Relaxed crystal structures

Pb4Ir4O13 (F-43m), relaxed in r2SCAN:
{"group": "F-43m", "cell": {"a": 10.26}, "sites": [["Pb", "16e", 0.8775, 0.8775, 0.8775], ["Ir", "16e", 0.3753, 0.3753, 0.3753], ["O", "24f", 0.2996, 0, 0], ["O", "24g", 0.4537, 0.25, 0.25], ["O", "4d", 0.75, 0.75, 0.75]]}

Pb4PtIr3O14 (R-3m), relaxed in PBEsol:
{"group": "R-3m", "cell": {"a": 7.273, "c": 17.755}, "sites": [["Pb", "3b", 0, 0, 0.5], ["Pb", "9e", 0.5, 0, 0], ["Pt", "3a", 0, 0, 0], ["Ir", "9d", 0.5, 0, 0.5], ["O", "18h", 0.8623, 0.1377, 0.0575], ["O", "18h", 0.136, 0.864, 0.1926], ["O", "6c", 0, 0, 0.3739]]}

Pb4PtIr3O14 (C2/m), relaxed in r2SCAN:
{"group": "I2/m", "cell": {"a": 7.244, "b": 10.197, "c": 7.485, "beta": 90.12}, "sites": [["Pt", "2a", 0, 0, 0], ["Ir", "2d", 0.5, 0, 0], ["Ir", "4f", 0.25, 0.25, 0.75], ["Pb", "2b", 0, 0.5, 0], ["Pb", "2c", 0.5, 0.5, 0], ["Pb", "4e", 0.25, 0.25, 0.25], ["O", "4i", 0.2521, 0, 0.1096], ["O", "8j", 0.7505, 0.1571, 0.4784], ["O", "8j", 0.9596, 0.1331, 0.1926], ["O", "8j", 0.5414, 0.1322, 0.1882]]}
